Relaxed crystal structures

Tl2SeBr2Cl4 (I4/m), relaxed in HSEsol:
{"group": "I4/m", "cell": {"a": 6.972, "c": 10.238}, "sites": [["Tl", "4d", 0, 0.5, 0.25], ["Se", "2a", 0, 0, 0], ["Br", "4e", 0, 0, 0.2485], ["Cl", "8h", 0.2103, 0.2687, 0]]}

Tl2Se (P-3m1), relaxed in HSEsol:
{"group": "P-3m1", "cell": {"a": 4.41, "c": 5.577}, "sites": [["Tl", "2d", "1/3", "2/3", 0.2873], ["Se", "1a", 0, 0, 0]]}

Tl2Se5 (C2/m), relaxed in HSEsol:
{"group": "C2/m", "cell": {"a": 10.464, "b": 8.274, "c": 4.848, "beta": 115.83}, "sites": [["Tl", "4i", 0.3177, 0, 0.6446], ["Se", "2a", 0, 0, 0], ["Se", "8j", 0.0911, 0.2278, 0.7507]]}

Tl2SeBr4 (I4/mmm), relaxed in HSEsol:
{"group": "I4/mmm", "cell": {"a": 7.478, "c": 8.504}, "sites": [["Tl", "4d", 0, 0.5, 0.25], ["Se", "2a", 0, 0, 0], ["Br", "8h", 0.2436, 0.2436, 0]]}

Tl2SeCl4 (P4/mmm), relaxed in HSEsol:
{"group": "P4/mmm", "cell": {"a": 7.152, "c": 4.197}, "sites": [["Tl", "2e", 0, 0.5, 0.5], ["Se", "1a", 0, 0, 0], ["Cl", "4j", 0.2401, 0.2401, 0]]}

TlBrCl (Fmm2), relaxed in HSEsol:
{"group": "Fmm2", "cell": {"a": 9.716, "b": 10.399, "c": 8.414}, "sites": [["Tl", "4a", 0, 0, 0], ["Tl", "4a", 0, 0, 0.495], ["Br", "8c", 0, 0.2025, 0.1697], ["Cl", "8d", 0.1967, 0, 0.8193]]}

Tl2SeBr4Cl2 (I4/mmm), relaxed in HSEsol:
{"group": "I4/mmm", "cell": {"a": 7.248, "c": 9.854}, "sites": [["Tl", "4d", 0, 0.5, 0.25], ["Se", "2a", 0, 0, 0], ["Br", "8h", 0.2478, 0.2478, 0], ["Cl", "4e", 0, 0, 0.2408]]}

Tl2SeBr6 (I4/m), relaxed in HSEsol:
{"group": "I4/m", "cell": {"a": 7.169, "c": 10.545}, "sites": [["Tl", "4d", 0, 0.5, 0.25], ["Se", "2a", 0, 0, 0], ["Br", "4e", 0, 0, 0.2415], ["Br", "8h", 0.2143, 0.2825, 0]]}

Tl2SeCl6 (Fm-3m), relaxed in HSEsol:
{"group": "Fm-3m", "cell": {"a": 9.803}, "sites": [["Tl", "8c", 0.25, 0.25, 0.25], ["Se", "4a", 0, 0, 0], ["Cl", "24e", 0.2426, 0, 0]]}
